Relaxed structures: Cmcm ScGe(010) on Pm-3m NiAl(110)

3 cells of ScGe(010) on 4 of NiAl(110), with [100] along [1-10]; the film is strained by +1.4% and +0.8% in the plane and −0.2% along its normal. The learned potential PET-MAD placed the film on the substrate, for up to three pairs of terminations. DFT then relaxed up to 6 Å on each side of the interface, with the rest of the substrate held and the rest of the film rigid, and the same atoms of each slab alone.

The interface (24 Al, 18 Ge, 24 Ni and 18 Sc atoms), relaxed in r2SCAN+rVV10:
84
Lattice="0 4.0408 0 -11.429 0 0 0 0 38.4" pbc="T T F"
Al -10.001 0.004 6.669
Al -7.144 0.004 6.669
Al -4.286 0.004 6.669
Al -1.429 0.004 6.669
Ni -8.572 2.023 6.807
Ni -5.715 2.023 6.807
Ni -2.857 2.023 6.807
Ni 0 2.023 6.807
Al -10.001 2.02 8.729
Al -7.144 2.02 8.729
Al -4.287 2.02 8.729
Al -1.429 2.02 8.729
Ni -8.573 4.04 8.784
Ni -5.715 4.04 8.784
Ni -2.858 4.04 8.784
Ni -0.001 4.04 8.784
Al -10.001 0 10.761
Al -7.144 0 10.761
Al -4.286 0 10.761
Al -1.429 0 10.761
Ni -8.572 2.02 10.752
Ni -5.714 2.02 10.752
Ni -2.857 2.02 10.752
Ni 0 2.02 10.752
Ni -11.422 0.001 12.79
Ni -8.572 0.001 12.807
Ni -5.721 0.001 12.79
Ni -2.857 0.001 12.769
Al -10.002 2.021 12.798
Al -7.142 2.021 12.798
Al -4.281 2.021 12.781
Al -1.433 2.021 12.781
Al -4.282 0.001 14.747
Al -1.432 0.001 14.748
Al -9.998 0.001 14.81
Al -7.146 0.001 14.81
Ni -8.572 2.021 14.837
Ni -5.681 2.021 14.829
Ni -2.857 2.021 14.848
Ni -0.033 2.021 14.829
Ni -5.671 0.001 16.69
Ni -2.857 0.001 16.651
Ni -0.042 0.001 16.691
Ni -8.572 0.001 16.753
Al -10.019 2.022 16.909
Al -7.124 2.022 16.908
Al -4.285 2.022 17.04
Al -1.429 2.022 17.039
Sc -10.523 0.001 19.159
Sc -6.613 0.001 19.157
Sc -2.853 0.001 19.166
Ge -8.568 2.022 19.348
Ge -4.718 2.022 19.777
Ge -0.989 2.022 19.776
Ge -10.455 2.022 21.474
Ge -6.681 2.022 21.474
Ge -2.853 2.022 21.526
Sc -8.568 0.001 21.834
Sc -4.779 0.001 21.946
Sc -0.928 0.001 21.945
Sc -10.473 2.022 24.216
Sc -6.664 2.022 24.216
Sc -2.854 2.022 24.216
Ge -8.568 0.001 24.688
Ge -4.759 0.001 24.688
Ge -0.949 0.001 24.688
Ge -10.473 0.001 26.483
Ge -6.663 0.001 26.483
Ge -2.854 0.001 26.483
Sc -8.569 2.022 26.955
Sc -4.759 2.022 26.955
Sc -0.949 2.022 26.955
Sc -10.482 0.001 29.224
Sc -6.672 0.001 29.224
Sc -2.862 0.001 29.224
Ge -8.576 2.022 29.694
Ge -4.766 2.022 29.694
Ge -0.957 2.022 29.694
Ge -10.484 2.026 31.593
Ge -6.674 2.026 31.593
Ge -2.865 2.026 31.593
Sc -8.579 0.006 31.808
Sc -4.769 0.006 31.808
Sc -0.959 0.006 31.808

The strained slab of Cmcm ScGe(010) alone (18 Ge and 18 Sc atoms), relaxed in r2SCAN+rVV10:
36
Lattice="0 4.0408 0 -11.429 0 0 0 0 25.6" pbc="T T F"
Sc -10.47 0.002 6.559
Sc -6.66 0.002 6.559
Sc -2.851 0.002 6.559
Ge -8.565 2.022 6.765
Ge -4.756 2.022 6.765
Ge -0.946 2.022 6.765
Ge -10.47 2.021 8.69
Ge -6.66 2.021 8.69
Ge -2.85 2.021 8.69
Sc -8.565 0 9.151
Sc -4.755 0 9.151
Sc -0.945 0 9.151
Sc -10.468 2.021 11.434
Sc -6.658 2.021 11.434
Sc -2.848 2.021 11.434
Ge -8.563 0 11.905
Ge -4.753 0 11.905
Ge -0.943 0 11.905
Ge -10.467 0 13.701
Ge -6.658 0 13.701
Ge -2.848 0 13.701
Sc -8.563 2.021 14.172
Sc -4.753 2.021 14.172
Sc -0.943 2.021 14.172
Sc -10.476 0 16.441
Sc -6.666 0 16.441
Sc -2.857 0 16.441
Ge -8.57 2.021 16.912
Ge -4.761 2.021 16.912
Ge -0.951 2.021 16.912
Ge -10.478 2.025 18.81
Ge -6.669 2.025 18.81
Ge -2.859 2.025 18.81
Sc -8.573 0.005 19.026
Sc -4.763 0.005 19.026
Sc -0.954 0.005 19.026
